Relaxed structures: BiBrTe on PtTeS

In the stack, the two sheets are strained by up to about 3% to share a cell.

The stack (Bi3Br3Pt4S4Te7), relaxed in r2SCAN+rVV10:
21
Lattice="7.4628 0 0 -3.7314 6.463 0 0 0 23.5995" pbc="T T F"
Te 1.861 1.079 6.983
Te 5.597 1.074 6.985
Te 0.001 4.309 6.986
Te 3.736 4.309 6.982
Pt 3.729 0.001 8.447
Pt -1.866 3.23 8.448
Pt 1.868 3.233 8.446
Pt 3.731 6.462 8.448
S 0.013 2.154 9.656
S 3.734 2.155 9.675
S -1.869 5.377 9.669
S 1.854 5.395 9.665
Te 2.802 0.176 13.022
Te -0.947 2.326 13.034
Te 2.805 4.47 13.025
Bi 0.311 0.169 14.771
Bi 4.042 2.325 14.768
Bi 0.309 4.48 14.769
Br 5.288 0.165 16.593
Br 1.549 2.324 16.592
Br -2.174 4.483 16.593
